Relaxed crystal structures

PuRh3 (Pm-3m), relaxed in PBE:
{"group": "Pm-3m", "cell": {"a": 4.038}, "sites": [["Pu", "1a", 0, 0, 0], ["Rh", "3c", 0, 0.5, 0.5]]}

TaRh3 (Pm-3m), relaxed in PBE:
{"group": "Pm-3m", "cell": {"a": 3.892}, "sites": [["Ta", "1a", 0, 0, 0], ["Rh", "3c", 0, 0.5, 0.5]]}

YPd3 (Pm-3m), relaxed in PBE:
{"group": "Pm-3m", "cell": {"a": 4.128}, "sites": [["Y", "1a", 0, 0, 0], ["Pd", "3c", 0, 0.5, 0.5]]}

LaPd3 (Pm-3m), relaxed in PBE:
{"group": "Pm-3m", "cell": {"a": 4.231}, "sites": [["La", "1a", 0, 0, 0], ["Pd", "3c", 0, 0.5, 0.5]]}

LaSn3 (Pm-3m), relaxed in PBE:
{"group": "Pm-3m", "cell": {"a": 4.818}, "sites": [["La", "1a", 0, 0, 0], ["Sn", "3c", 0, 0.5, 0.5]]}

ThPd3 (Pm-3m), relaxed in PBE:
{"group": "Pm-3m", "cell": {"a": 4.222}, "sites": [["Th", "1a", 0, 0, 0], ["Pd", "3c", 0, 0.5, 0.5]]}

LuPd3 (Pm-3m), relaxed in PBE:
{"group": "Pm-3m", "cell": {"a": 4.089}, "sites": [["Lu", "1a", 0, 0, 0], ["Pd", "3c", 0, 0.5, 0.5]]}
